Relaxed structures: Zn0.375Cd0.625Se/Cd0.6875Mg0.3125S0.625Se0.375 on InP(001)

Each layer is strained to the substrate's lattice, and an alloy is one quasirandom cell.

A superlattice of the two layers (Cd33Mg6S13Se35Zn9), relaxed in r2SCAN:
96
Lattice="8.3226 0 0 0 8.3226 0 0 0 35.7227" pbc="T T T"
Cd 4.185 0.118 0.862
Zn 8.297 0.093 0.858
Cd 4.191 4.046 0.859
Cd 8.302 4.103 0.878
Se 6.36 0.144 2.349
Se 1.965 0.151 2.291
Se 2.091 4.032 2.436
Se 6.239 4.038 2.494
Cd 2.044 6.298 3.774
Cd 6.28 6.296 3.825
Zn 2.04 2.045 3.858
Zn 6.283 2.046 3.893
Se 4.154 1.954 5.164
Se 0.01 2.079 5.289
Se 4.148 6.345 5.33
Se 0.017 6.24 5.436
Zn 0.006 0.031 6.687
Zn 4.159 0.031 6.687
Zn 0.01 4.128 6.698
Cd 4.163 4.103 6.709
Se 2.081 0.014 8.014
Se 6.247 0.014 8.009
Se 1.962 4.161 8.157
Se 6.372 4.16 8.151
Cd 2.03 2.034 9.681
Cd 6.301 2.034 9.684
Cd 2.031 6.303 9.69
Cd 6.3 6.302 9.692
Se 4.162 2.073 11.187
Se 4.162 6.247 11.23
Se 0.008 1.949 11.344
Se 0.008 6.38 11.391
Cd 4.153 0.022 12.818
Cd 0.015 4.143 12.789
Cd 4.147 4.137 12.794
Zn 0.019 0.032 12.853
Se 1.984 0.088 14.324
Se 6.347 0.096 14.279
Se 2.081 4.067 14.41
Se 6.241 4.059 14.364
Zn 2.061 2.055 15.8
Zn 6.261 2.054 15.753
Cd 6.27 6.263 15.784
Cd 2.045 6.264 15.861
Se 4.182 2.044 17.094
Se 8.299 2.074 17.137
Se 4.188 6.246 17.37
Se 8.286 6.231 17.444
Cd 4.234 4.059 18.812
Cd 4.236 0.075 18.858
Cd 8.24 0.098 18.879
Cd 8.243 4.045 18.895
Se 2.082 0.053 20.355
S 6.231 0.101 20.422
S 6.212 4.044 20.42
Se 2.1 4.081 20.359
Cd 6.251 6.234 21.736
Mg 6.182 2.07 21.87
Cd 2.058 6.229 21.853
Cd 2.107 2.063 22.044
S 4.258 2.012 23.38
Se 8.209 2.075 23.44
Se 8.284 6.236 23.425
Se 4.188 6.305 23.373
Mg 4.183 0.066 24.838
Cd 4.192 4.107 24.804
Mg 8.305 4.159 24.891
Mg 8.299 8.315 24.899
S 2.1 0.025 26.139
S 2.051 4.139 26.187
S 6.217 8.274 26.202
S 6.283 4.205 26.253
Cd 6.244 2.066 27.619
Mg 6.172 6.25 27.566
Cd 2.136 6.255 27.602
Cd 2.081 2.07 27.667
S 4.239 6.233 29.034
Se 8.245 6.251 29.039
S 4.182 2.093 29.09
S 8.305 2.077 29.088
Cd 4.238 4.183 30.543
Cd 4.243 8.306 30.5
Cd 8.246 0.046 30.592
Cd 8.246 4.12 30.58
Se 2.109 8.32 32.028
S 6.214 0.064 32.101
S 6.234 4.112 32.13
Se 2.087 4.172 32.063
Mg 6.179 2.074 33.494
Cd 6.266 6.263 33.507
Cd 2.13 2.069 33.637
Cd 2.048 6.263 33.646
Se 8.232 1.985 35.038
S 4.258 2.087 34.982
Se 4.197 6.24 35.138
Se 8.279 6.362 35.228
